Relaxed crystal structures

CsMnI3 (P63/mmc), relaxed in r2SCAN:
{"group": "P6_3/mmc", "cell": {"a": 8.277, "c": 6.94}, "sites": [["Cs", "2c", "1/3", "2/3", 0.25], ["Mn", "2a", 0, 0, 0], ["I", "6h", 0.8372, 0.6744, 0.25]]}

LiMnF3 (P1), relaxed in r2SCAN:
{"group": "P1", "cell": {"a": 11.194, "b": 5.548, "c": 5.557, "alpha": 56.13, "beta": 55.96, "gamma": 56.1}, "sites": [["Li", "1a", 0.0725, 0.145, 0.145], ["Li", "1a", 0.5978, 0.1287, 0.1117], ["Li", "1a", 0.3166, 0.6235, 0.6467], ["Li", "1a", 0.9559, 0.8253, 0.8444], ["Mn", "1a", 0.2016, 0.3274, 0.3325], ["Mn", "1a", 0.6791, 0.3567, 0.35], ["Mn", "1a", 0.4301, 0.8521, 0.8366], ["Mn", "1a", 0.847, 0.6301, 0.6204], ["F", "1a", 0.2931, 0.9082, 0.2592], ["F", "1a", 0.7898, 0.9449, 0.227], ["F", "1a", 0.1397, 0.5203, 0.9463], ["F", "1a", 0.6394, 0.5419, 0.9216], ["F", "1a", 0.4773, 0.2617, 0.5339], ["F", "1a", 0.9906, 0.2174, 0.5484], ["F", "1a", 0.2252, 0.0303, 0.7633], ["F", "1a", 0.7336, 0.0366, 0.7401], ["F", "1a", 0.404, 0.4185, 0.0177], ["F", "1a", 0.8863, 0.4352, 0.0459], ["F", "1a", 0.0446, 0.7361, 0.4303], ["F", "1a", 0.5386, 0.7749, 0.4114]]}

LiMnCl3 (P1), relaxed in r2SCAN:
{"group": "P1", "cell": {"a": 13.797, "b": 6.893, "c": 6.893, "alpha": 54.93, "beta": 54.88, "gamma": 54.9}, "sites": [["Li", "1a", 0.0725, 0.145, 0.145], ["Li", "1a", 0.5736, 0.1188, 0.1627], ["Li", "1a", 0.3179, 0.6293, 0.6599], ["Li", "1a", 0.9307, 0.8297, 0.8621], ["Mn", "1a", 0.1723, 0.3304, 0.3368], ["Mn", "1a", 0.6672, 0.3193, 0.3617], ["Mn", "1a", 0.4154, 0.8289, 0.8488], ["Mn", "1a", 0.831, 0.638, 0.6612], ["Cl", "1a", 0.282, 0.9138, 0.2515], ["Cl", "1a", 0.7796, 0.9152, 0.266], ["Cl", "1a", 0.1248, 0.5382, 0.9461], ["Cl", "1a", 0.6236, 0.549, 0.9388], ["Cl", "1a", 0.4655, 0.2262, 0.5712], ["Cl", "1a", 0.9658, 0.2374, 0.5728], ["Cl", "1a", 0.2164, 0.0475, 0.7474], ["Cl", "1a", 0.7173, 0.0466, 0.7528], ["Cl", "1a", 0.3751, 0.4157, 0.0708], ["Cl", "1a", 0.865, 0.4197, 0.0779], ["Cl", "1a", 0.0333, 0.7242, 0.4441], ["Cl", "1a", 0.5307, 0.7242, 0.445]]}

LiMnCl3 (P-1), relaxed in r2SCAN:
{"group": "P-1", "cell": {"a": 7.242, "b": 10.98, "c": 6.894, "alpha": 58.75, "beta": 74.69, "gamma": 61.3}, "sites": [["Li", "2i", 0.5012, 0.3653, 0.9489], ["Li", "2i", -0.0073, 0.7059, 0.9238], ["Mn", "1a", 0, 0, 0], ["Mn", "1g", 0, 0.5, 0.5], ["Mn", "2i", 0.5097, 0.1643, 0.5246], ["Cl", "2i", 0.1699, 0.017, 0.2458], ["Cl", "2i", 0.6529, 0.0341, 0.2574], ["Cl", "2i", 0.1765, 0.3613, 0.2551], ["Cl", "2i", 0.6601, 0.3543, 0.2496], ["Cl", "2i", 0.1506, 0.7037, 0.2292], ["Cl", "2i", 0.6831, 0.6825, 0.2555]]}

LiMnF3 (P-1), relaxed in r2SCAN:
{"group": "P-1", "cell": {"a": 5.807, "b": 9.042, "c": 5.675, "alpha": 59.45, "beta": 72.62, "gamma": 62.43}, "sites": [["Li", "2i", 0.4872, 0.378, 0.9281], ["Li", "2i", -0.0314, 0.714, 0.8867], ["Mn", "1a", 0, 0, 0], ["Mn", "1g", 0, 0.5, 0.5], ["Mn", "2i", 0.5323, 0.1622, 0.5329], ["F", "2i", 0.158, 0.0334, 0.2409], ["F", "2i", 0.6482, 0.0353, 0.2571], ["F", "2i", 0.201, 0.3524, 0.2587], ["F", "2i", 0.6708, 0.3612, 0.2251], ["F", "2i", 0.1591, 0.7034, 0.2239], ["F", "2i", 0.6924, 0.68, 0.238]]}

CsMnF3 (R-3m), relaxed in r2SCAN:
{"group": "R-3m", "cell": {"a": 6.252, "c": 30.699}, "sites": [["Cs", "6c", 0, 0, 0.2854], ["Cs", "6c", 0, 0, 0.1288], ["Mn", "3a", 0, 0, 0], ["Mn", "3b", 0, 0, 0.5], ["Mn", "6c", 0, 0, 0.4056], ["F", "18h", 0.1455, 0.8545, 0.4545], ["F", "18h", 0.1689, 0.8311, 0.6277]]}
